Relaxed structures: Pm-3m YPd3(110) on Pnma MoO3(100)

2 cells of YPd3(110) on 3 of MoO3(100), with [001] along [001]; the film is strained by −4.2% and −4.5% in the plane and +4.8% along its normal. The learned potential PET-MAD placed the film on the substrate, for up to three pairs of terminations. DFT then relaxed up to 6 Å on each side of the interface, with the rest of the substrate held and the rest of the film rigid, and the same atoms of each slab alone.

The interface (18 Mo, 54 O, 24 Pd and 8 Y atoms), relaxed in r2SCAN+rVV10:
104
Lattice="0 3.9015 0 -11.0606 0 0 0 0 44.8" pbc="T T F"
O -10.141 0.112 6.546
O -6.455 0.112 6.546
O -2.768 0.112 6.546
Mo -10.141 0.282 8.202
Mo -6.454 0.282 8.202
Mo -2.768 0.282 8.202
O -10.143 2.015 8.419
O -6.456 2.015 8.419
O -2.769 2.015 8.419
O -8.299 3.886 8.743
O -4.612 3.886 8.743
O -0.925 3.886 8.743
O -10.143 0.001 10.58
O -6.456 0.001 10.58
O -2.77 0.001 10.58
O -8.3 1.88 10.88
O -4.614 1.88 10.88
O -0.927 1.88 10.88
Mo -8.297 3.609 11.108
Mo -4.61 3.609 11.108
Mo -0.923 3.609 11.108
O -8.296 3.767 12.773
O -4.609 3.767 12.773
O -0.922 3.767 12.773
O -10.139 1.817 13.367
O -6.452 1.817 13.367
O -2.765 1.817 13.367
Mo -10.139 1.651 15.033
Mo -6.452 1.651 15.033
Mo -2.765 1.651 15.033
O -10.139 3.819 15.256
O -6.452 3.819 15.256
O -2.765 3.819 15.256
O -8.296 1.95 15.564
O -4.609 1.95 15.564
O -0.922 1.95 15.564
O -10.139 1.951 17.384
O -6.452 1.951 17.384
O -2.765 1.951 17.384
O -8.296 0.082 17.692
O -4.609 0.082 17.692
O -0.922 0.082 17.692
Mo -8.296 2.25 17.915
Mo -4.609 2.25 17.915
Mo -0.922 2.25 17.915
O -8.296 2.085 19.581
O -4.609 2.085 19.581
O -0.922 2.085 19.581
O -10.139 0.134 20.175
O -6.452 0.134 20.175
O -2.765 0.134 20.175
Mo -10.139 0.035 21.84
Mo -6.456 0.053 21.833
Mo -2.761 0.053 21.833
O -10.139 2.135 22.055
O -6.446 2.118 22.076
O -2.77 2.118 22.076
O -4.608 0.13 22.543
O -8.289 0.188 22.511
O -0.928 0.188 22.512
O -10.138 0.256 24.144
O -6.486 0.173 24.33
O -2.731 0.172 24.332
Mo -4.609 0.072 24.63
Mo -8.309 0.291 24.674
Mo -0.908 0.291 24.674
O -4.609 2.017 24.776
O -8.398 2.223 24.799
O -0.818 2.223 24.799
O -8.817 0.319 26.494
O -0.398 0.319 26.494
O -4.611 3.885 26.499
Y -10.138 2.282 26.664
Y -4.607 1.912 27.415
Pd -7.424 1.447 27.886
Pd -1.79 1.447 27.886
Pd -8.8 3.369 29.281
Pd -6.005 3.401 29.306
Pd -3.208 3.401 29.305
Pd -0.414 3.369 29.281
Pd -10.137 1.435 30.707
Pd -4.607 1.449 30.694
Y -7.388 1.455 30.798
Y -1.825 1.455 30.797
Pd -8.77 3.404 32.283
Pd -5.974 3.406 32.273
Pd -3.239 3.406 32.273
Pd -0.443 3.404 32.283
Y -10.137 1.451 33.791
Pd -7.372 1.452 33.754
Y -4.607 1.451 33.791
Pd -1.841 1.452 33.754
Pd -8.747 3.404 35.258
Pd -5.995 3.404 35.259
Pd -3.216 3.404 35.258
Pd -0.464 3.404 35.259
Pd -10.136 1.453 36.745
Pd -4.605 1.453 36.745
Y -7.37 1.452 36.799
Y -1.84 1.452 36.799
Pd -8.788 3.404 38.184
Pd -5.957 3.402 38.189
Pd -3.258 3.404 38.184
Pd -0.427 3.402 38.189

The strained slab of Pm-3m YPd3(110) alone (24 Pd and 8 Y atoms), relaxed in r2SCAN+rVV10:
32
Lattice="0 3.9015 0 -11.0606 0 0 0 0 24" pbc="T T F"
Y -10.129 1.348 6.837
Y -4.599 1.348 6.837
Pd -7.364 1.347 6.86
Pd -1.833 1.347 6.86
Pd -8.75 3.298 8.218
Pd -5.978 3.298 8.218
Pd -3.219 3.298 8.218
Pd -0.448 3.298 8.218
Pd -10.129 1.347 9.742
Pd -4.599 1.347 9.742
Y -7.364 1.347 9.824
Y -1.834 1.347 9.825
Pd -8.755 3.298 11.281
Pd -5.974 3.298 11.281
Pd -3.225 3.298 11.281
Pd -0.443 3.298 11.281
Y -10.13 1.346 12.807
Pd -7.365 1.348 12.769
Y -4.6 1.346 12.807
Pd -1.835 1.348 12.769
Pd -8.74 3.3 14.274
Pd -5.988 3.299 14.274
Pd -3.209 3.3 14.274
Pd -0.457 3.299 14.274
Pd -10.129 1.349 15.761
Y -7.363 1.348 15.814
Pd -4.598 1.349 15.761
Y -1.833 1.348 15.814
Pd -8.781 3.299 17.2
Pd -5.95 3.297 17.205
Pd -3.251 3.299 17.2
Pd -0.42 3.297 17.205

The interface (18 Mo, 54 O, 24 Pd and 8 Y atoms), relaxed in r2SCAN+rVV10:
104
Lattice="0 3.9015 0 -11.0606 0 0 0 0 46.08" pbc="T T F"
O -10.141 0.112 6.756
O -6.455 0.112 6.756
O -2.768 0.112 6.756
Mo -10.141 0.282 8.412
Mo -6.454 0.282 8.412
Mo -2.768 0.282 8.412
O -10.143 2.015 8.628
O -6.456 2.015 8.628
O -2.769 2.015 8.628
O -8.299 3.886 8.953
O -4.612 3.886 8.953
O -0.925 3.886 8.953
O -10.143 0.001 10.79
O -6.456 0.001 10.79
O -2.77 0.001 10.79
O -8.3 1.88 11.09
O -4.614 1.88 11.09
O -0.927 1.88 11.09
Mo -8.297 3.609 11.317
Mo -4.61 3.609 11.317
Mo -0.923 3.609 11.317
O -8.296 3.767 12.982
O -4.609 3.767 12.982
O -0.922 3.767 12.982
O -10.139 1.817 13.577
O -6.452 1.817 13.577
O -2.765 1.817 13.577
Mo -10.139 1.651 15.243
Mo -6.452 1.651 15.243
Mo -2.765 1.651 15.243
O -10.139 3.819 15.466
O -6.452 3.819 15.466
O -2.765 3.819 15.466
O -8.296 1.95 15.774
O -4.609 1.95 15.774
O -0.922 1.95 15.774
O -10.139 1.951 17.594
O -6.452 1.951 17.594
O -2.765 1.951 17.594
O -8.296 0.082 17.902
O -4.609 0.082 17.902
O -0.922 0.082 17.902
Mo -8.296 2.25 18.125
Mo -4.609 2.25 18.125
Mo -0.922 2.25 18.125
O -8.296 2.085 19.791
O -4.609 2.085 19.791
O -0.922 2.085 19.791
O -10.139 0.134 20.385
O -6.452 0.134 20.385
O -2.765 0.134 20.385
Mo -10.133 0.269 22.048
Mo -6.459 0.26 22.046
Mo -2.764 0.28 22.048
O -2.784 2.042 22.246
O -10.11 2.039 22.265
O -6.459 2.034 22.281
O -0.911 0.06 22.611
O -8.279 0.067 22.71
O -4.636 0.052 22.69
O -2.718 3.899 24.288
O -10.196 0.031 24.428
O -6.455 0.032 24.643
O -4.584 1.946 24.839
O -0.92 1.932 24.825
Mo -8.323 0.15 24.919
O -8.328 1.991 24.856
Mo -0.95 3.699 24.894
Mo -4.578 3.804 24.861
O -4.112 3.843 26.619
O -1.198 3.884 26.636
O -8.531 0.048 26.701
Pd -9.875 1.671 27.757
Pd -4.666 1.73 27.794
Y -2.598 3.699 28.405
Y -8.118 3.619 28.845
Pd -10.965 3.618 29.168
Pd -5.44 3.667 29.273
Pd -1.332 1.694 30.37
Pd -9.543 1.683 30.518
Pd -3.968 1.715 30.461
Pd -6.816 1.701 30.566
Pd -2.631 3.653 31.946
Y -10.965 3.643 32.033
Pd -8.181 3.645 32.015
Y -5.382 3.651 32.087
Pd -9.556 1.695 33.532
Pd -6.791 1.695 33.532
Pd -4.026 1.695 33.532
Pd -1.261 1.695 33.532
Y -8.166 3.646 35.014
Y -2.635 3.646 35.014
Pd -10.934 3.647 35.063
Pd -5.404 3.647 35.063
Pd -9.591 1.696 36.528
Pd -4.061 1.696 36.528
Pd -6.769 1.697 36.558
Pd -1.238 1.697 36.558
Pd -8.223 3.647 37.888
Pd -2.693 3.647 37.888
Y -10.917 3.646 38.206
Y -5.387 3.646 38.206
Pd -7.133 1.696 39.346
Pd -1.603 1.696 39.346

The strained slab of Pm-3m YPd3(110) alone (24 Pd and 8 Y atoms), relaxed in r2SCAN+rVV10:
32
Lattice="0 3.9015 0 -11.0606 0 0 0 0 25.6" pbc="T T F"
Pd -9.8 1.678 7.02
Pd -4.27 1.678 7.02
Y -8.114 3.629 8.177
Y -2.584 3.629 8.177
Pd -10.972 3.629 8.41
Pd -5.441 3.629 8.41
Pd -9.553 1.678 9.763
Pd -6.823 1.678 9.796
Pd -4.022 1.678 9.763
Pd -1.293 1.678 9.796
Y -10.944 3.629 11.332
Pd -8.187 3.629 11.265
Y -5.414 3.629 11.332
Pd -2.656 3.629 11.265
Pd -9.571 1.678 12.799
Pd -6.806 1.678 12.799
Pd -4.041 1.678 12.799
Pd -1.276 1.678 12.799
Pd -10.949 3.63 14.33
Y -8.181 3.628 14.281
Pd -5.419 3.63 14.33
Y -2.651 3.628 14.281
Pd -9.606 1.679 15.795
Pd -6.784 1.68 15.825
Pd -4.076 1.679 15.795
Pd -1.254 1.68 15.825
Pd -8.239 3.63 17.154
Pd -2.708 3.63 17.154
Y -10.933 3.629 17.473
Y -5.402 3.629 17.473
Pd -7.149 1.679 18.613
Pd -1.618 1.679 18.613

The interface (18 Mo, 54 O, 24 Pd and 8 Y atoms), relaxed in r2SCAN+rVV10:
104
Lattice="0 3.9015 0 -11.0606 0 0 0 0 46.08" pbc="T T F"
O -10.141 0.112 6.956
O -6.455 0.112 6.956
O -2.768 0.112 6.956
Mo -10.141 0.282 8.612
Mo -6.454 0.282 8.612
Mo -2.768 0.282 8.612
O -10.143 2.015 8.829
O -6.456 2.015 8.829
O -2.769 2.015 8.829
O -8.299 3.886 9.153
O -4.612 3.886 9.153
O -0.925 3.886 9.153
O -10.143 0.001 10.99
O -6.456 0.001 10.99
O -2.77 0.001 10.99
O -8.3 1.88 11.29
O -4.614 1.88 11.29
O -0.927 1.88 11.29
Mo -8.297 3.609 11.518
Mo -4.61 3.609 11.518
Mo -0.923 3.609 11.518
O -8.296 3.767 13.183
O -4.609 3.767 13.183
O -0.922 3.767 13.183
O -10.139 1.817 13.778
O -6.452 1.817 13.778
O -2.765 1.817 13.778
Mo -10.139 1.651 15.444
Mo -6.452 1.651 15.444
Mo -2.765 1.651 15.444
O -10.139 3.819 15.666
O -6.452 3.819 15.666
O -2.765 3.819 15.666
O -8.296 1.95 15.974
O -4.609 1.95 15.974
O -0.922 1.95 15.974
O -10.139 1.951 17.794
O -6.452 1.951 17.794
O -2.765 1.951 17.794
O -8.296 0.082 18.103
O -4.609 0.082 18.103
O -0.922 0.082 18.103
Mo -8.296 2.25 18.325
Mo -4.609 2.25 18.325
Mo -0.922 2.25 18.325
O -8.296 2.085 19.991
O -4.609 2.085 19.991
O -0.922 2.085 19.991
O -10.139 0.134 20.586
O -6.452 0.134 20.586
O -2.765 0.134 20.586
Mo -10.128 0.293 22.249
Mo -6.463 0.293 22.249
Mo -2.765 0.295 22.246
O -10.117 2.036 22.466
O -6.474 2.036 22.465
O -2.765 2.039 22.451
O -4.625 0.035 22.799
O -0.906 0.035 22.8
O -8.296 0.029 22.864
O -2.766 3.877 24.522
O -10.14 3.883 24.628
O -6.452 3.883 24.625
O -4.601 1.89 24.922
O -0.93 1.891 24.922
O -8.295 1.923 25.059
Mo -4.599 3.655 25.06
Mo -0.932 3.656 25.061
Mo -8.295 3.703 25.157
O -4.521 3.827 26.772
O -1.017 3.827 26.772
O -8.291 3.871 26.921
Pd -9.664 0.097 28.616
Pd -6.91 0.097 28.614
Pd -4.24 0.098 28.799
Pd -1.274 0.098 28.8
Y -8.287 2.049 30.12
Y -2.757 2.054 30.107
Pd -11.014 2.047 30.182
Pd -5.561 2.047 30.181
Pd -9.666 0.1 31.649
Pd -6.908 0.1 31.649
Pd -4.136 0.102 31.62
Pd -1.378 0.102 31.62
Pd -8.287 2.051 33.143
Pd -2.757 2.053 33.138
Y -5.515 2.052 33.153
Y 0.001 2.052 33.153
Pd -9.67 0.101 34.641
Pd -6.904 0.1 34.643
Pd -4.14 0.101 34.641
Pd -1.374 0.1 34.643
Y -8.286 2.051 36.129
Y -2.756 2.051 36.129
Pd -11.051 2.052 36.185
Pd -5.521 2.052 36.185
Pd -9.682 0.101 37.691
Pd -6.89 0.103 37.696
Pd -4.152 0.101 37.691
Pd -1.359 0.103 37.696
Y -11.048 2.055 39.139
Pd -8.285 2.051 39.052
Y -5.517 2.055 39.139
Pd -2.755 2.051 39.052

The strained slab of Pm-3m YPd3(110) alone (24 Pd and 8 Y atoms), relaxed in r2SCAN+rVV10:
32
Lattice="0 3.9015 0 -11.0606 0 0 0 0 24" pbc="T T F"
Pd -9.698 0.108 6.807
Pd -6.874 0.107 6.807
Pd -4.168 0.108 6.807
Pd -1.344 0.107 6.807
Pd -11.051 2.058 8.222
Y -8.286 2.058 8.186
Pd -5.521 2.058 8.222
Y -2.756 2.058 8.186
Pd -9.666 0.107 9.719
Pd -6.906 0.107 9.719
Pd -4.136 0.107 9.719
Pd -1.376 0.107 9.719
Y -11.051 2.058 11.208
Pd -8.286 2.058 11.223
Y -5.521 2.058 11.208
Pd -2.756 2.058 11.223
Pd -9.669 0.107 12.712
Pd -6.903 0.106 12.713
Pd -4.139 0.107 12.712
Pd -1.373 0.106 12.713
Y -8.285 2.057 14.2
Y -2.755 2.057 14.2
Pd -11.051 2.058 14.256
Pd -5.52 2.058 14.256
Pd -9.681 0.107 15.762
Pd -6.889 0.109 15.766
Pd -4.151 0.107 15.762
Pd -1.359 0.109 15.766
Pd -8.284 2.058 17.123
Pd -2.754 2.058 17.123
Y -11.047 2.061 17.209
Y -5.516 2.061 17.209
